Relaxed point defects in FeGeSi30 (P1)

Each is one defect in a periodic cell, named by the atoms that it adds and removes. Nearby atoms may have rearranged, and its site needn't be the most stable one. Unless it was free, the lattice is the bulk crystal's, which may come from another functional.

One interstitial Cd atom (CdFe2Ge2Si60, charge +2), loosely relaxed in r2SCAN:
65
Lattice="5.1526 -2.0226 -8.5232 5.155 -8.7595 -0.0009 -12.0228 -8.759 -0.0014" pbc="T T T"
Si -0.911 -17.468 -8.521
Si 2.621 -8.536 -8.523
Fe 5.143 -2.039 -8.52
Si -5.242 -12.262 -8.052
Si 3.423 -12.171 -8.014
Si 5.991 -5.722 -7.997
Si 2.673 -14.578 -7.93
Si -1.739 -9.445 -7.466
Si 6.862 -9.421 -7.455
Si 7.709 -7.235 -7.463
Si -0.77 -7.312 -7.42
Si 8.647 -10.897 -7.017
Si 0.129 -10.798 -6.984
Ge 2.58 -4.371 -6.943
Ge -0.997 -13.17 -6.793
Si -5.184 -8.149 -6.397
Si 3.436 -8.116 -6.352
Si 4.303 -5.923 -6.396
Si 0.876 -14.74 -6.318
Si -4.349 -11.779 -5.918
Si 4.283 -11.787 -5.849
Si -3.444 -9.623 -5.843
Si 5.159 -9.615 -5.831
Si -3.472 -15.541 -5.319
Si 0.023 -6.744 -5.292
Si 0.835 -4.547 -5.32
Si -2.744 -13.323 -5.209
Si -7.773 -10.426 -4.84
Si 0.883 -10.441 -4.786
Si -6.879 -8.265 -4.781
Si 1.737 -8.259 -4.747
Si -6.101 -11.99 -4.397
Si 2.578 -11.964 -4.261
Si 5.134 -5.437 -4.253
Si -3.423 -5.397 -4.217
Si -5.172 -15.699 -3.716
Si -2.564 -9.103 -3.728
Si 5.99 -9.114 -3.689
Si -1.71 -6.92 -3.725
Si -1.721 -12.797 -3.173
Si -0.867 -10.615 -3.217
Si 1.703 -4.051 -3.2
Si 2.55 -1.865 -3.226
Si -0.015 -14.331 -2.668
Si -6.031 -7.746 -2.651
Si 3.413 -5.569 -2.668
Si 2.6 -7.761 -2.619
Si -5.225 -11.497 -2.288
Si -4.24 -9.164 -2.07
Si -1.716 -2.704 -2.121
Si 4.319 -9.267 -2.022
Si -4.334 -15.22 -1.581
Si -3.444 -13.041 -1.607
Si -0.834 -6.426 -1.612
Si -0.003 -4.218 -1.598
Si -8.64 -10.105 -1.099
Si -0.009 -10.108 -1.096
Si -7.742 -7.937 -1.069
Si 0.867 -7.927 -1.058
Si -6.965 -11.673 -0.582
Si 1.702 -11.642 -0.566
Si -4.303 -5.071 -0.552
Si -7.755 -13.881 -0.531
Cd -4.302 -10.893 -0.005
Fe -3.347 -8.589 -0.009

One interstitial Cd atom (CdFe2Ge2Si60), loosely relaxed in r2SCAN:
65
Lattice="5.1526 -2.0226 -8.5232 5.155 -8.7595 -0.0009 -12.0228 -8.759 -0.0014" pbc="T T T"
Si -0.85 -17.548 -8.5
Fe 5.118 -2.136 -8.322
Si -5.145 -12.242 -8.09
Si 2.556 -14.465 -8.019
Si 3.373 -12.253 -8.028
Si 6.033 -5.688 -8.012
Si -1.701 -9.42 -7.467
Si -0.881 -7.219 -7.493
Si -4.302 -15.954 -7.41
Si 6.636 -9.427 -7.252
Ge -0.824 -13.12 -6.95
Si 0.095 -10.893 -7.012
Si 8.496 -10.859 -6.898
Ge 2.579 -4.374 -6.945
Si 0.884 -14.69 -6.401
Si -5.135 -8.122 -6.403
Si 3.34 -8.05 -6.401
Si 4.33 -5.904 -6.408
Si -4.272 -11.808 -5.924
Si 4.246 -11.791 -5.869
Si -3.414 -9.624 -5.847
Si 4.942 -9.566 -5.701
Si -3.395 -15.513 -5.295
Si -2.579 -13.309 -5.326
Si -0.098 -6.692 -5.346
Si 0.821 -4.536 -5.321
Si 1.586 -8.222 -4.876
Si -7.697 -10.446 -4.813
Si 0.854 -10.445 -4.829
Si -6.826 -8.272 -4.78
Si -6.819 -14.171 -4.281
Si 1.686 -14.149 -4.254
Si -5.979 -11.966 -4.32
Si 2.56 -11.965 -4.263
Si -5.122 -15.696 -3.713
Si -2.568 -9.098 -3.712
Si 6.015 -9.116 -3.654
Si -1.761 -6.897 -3.727
Si -1.73 -12.811 -3.199
Si -0.867 -10.624 -3.226
Si 1.719 -4.061 -3.2
Si 2.597 -1.873 -3.227
Si 2.6 -7.875 -2.813
Si -0.021 -14.321 -2.669
Si 3.468 -5.564 -2.714
Si -5.983 -7.756 -2.643
Si -5.112 -11.447 -2.179
Si -1.688 -2.715 -2.133
Si -4.24 -9.247 -2.042
Si 4.42 -9.316 -1.93
Si -4.298 -15.184 -1.575
Si -3.449 -12.989 -1.61
Si -0.879 -6.428 -1.604
Si 0.012 -4.248 -1.589
Si -0.018 -10.163 -1.081
Si -8.565 -10.094 -1.109
Si 0.795 -7.971 -1.063
Si -7.716 -7.909 -1.076
Si -6.824 -11.531 -0.607
Si -3.428 -2.914 -0.573
Si -7.573 -13.72 -0.521
Cd 3.36 -7.244 -0.481
Si -4.301 -5.092 -0.544
Fe -3.415 -8.772 -0.007
Si -2.617 -6.68 -0.016

One interstitial Cd atom (CdFe2Ge2Si60, charge +1, atomic moments summing to 0.8 μB), loosely relaxed in r2SCAN:
65
Lattice="5.1526 -2.0226 -8.5232 5.155 -8.7595 -0.0009 -12.0228 -8.759 -0.0014" pbc="T T T"
Si -0.827 -17.498 -8.494
Fe -6.804 -10.899 -8.41
Si 2.555 -14.463 -8.009
Si -5.104 -12.304 -8.038
Si 3.361 -12.248 -8.029
Si 5.999 -5.707 -8.006
Si -1.71 -9.416 -7.461
Si -0.882 -7.219 -7.483
Si -4.31 -15.951 -7.41
Si 6.699 -9.437 -7.294
Si 0.083 -10.891 -7.009
Ge -0.831 -13.117 -6.933
Si 8.603 -10.911 -6.919
Ge 2.57 -4.384 -6.944
Si 0.883 -14.683 -6.395
Si -5.143 -8.112 -6.377
Si 3.374 -8.076 -6.418
Si 4.313 -5.914 -6.397
Si -4.281 -11.795 -5.885
Si 4.244 -11.8 -5.873
Si -3.419 -9.616 -5.84
Si 4.997 -9.594 -5.727
Si -3.408 -15.498 -5.294
Si -2.583 -13.302 -5.312
Si -0.069 -6.704 -5.346
Si 0.817 -4.536 -5.321
Si 1.618 -8.25 -4.894
Si 0.849 -10.456 -4.828
Si -7.703 -10.436 -4.796
Si -6.844 -8.259 -4.77
Si -6.836 -14.16 -4.277
Si -5.995 -11.958 -4.295
Si 2.554 -11.97 -4.27
Si -3.458 -5.4 -4.251
Si -5.138 -15.679 -3.718
Si -2.572 -9.096 -3.706
Si 6.022 -9.1 -3.67
Si -1.742 -6.907 -3.732
Si -1.723 -12.813 -3.19
Si -0.872 -10.624 -3.225
Si 1.694 -4.044 -3.201
Si 2.584 -1.867 -3.22
Si 2.549 -7.83 -2.809
Si -0.013 -14.325 -2.667
Si 3.441 -5.542 -2.722
Si -5.991 -7.753 -2.634
Si -5.102 -11.445 -2.169
Si -1.721 -2.724 -2.131
Si 4.378 -9.324 -1.995
Si -4.247 -9.241 -2.04
Si -4.293 -15.179 -1.59
Si -3.44 -12.984 -1.6
Si -0.89 -6.421 -1.605
Si -0.007 -4.24 -1.593
Si -0.031 -10.157 -1.082
Si -8.567 -10.102 -1.106
Si 0.787 -7.962 -1.068
Si -7.723 -7.915 -1.065
Si -6.808 -11.535 -0.593
Si -3.452 -2.912 -0.567
Si -7.639 -13.698 -0.528
Cd 3.416 -7.271 -0.504
Si -4.31 -5.095 -0.538
Fe -3.427 -8.767 -0.004
Si -2.621 -6.678 -0.019
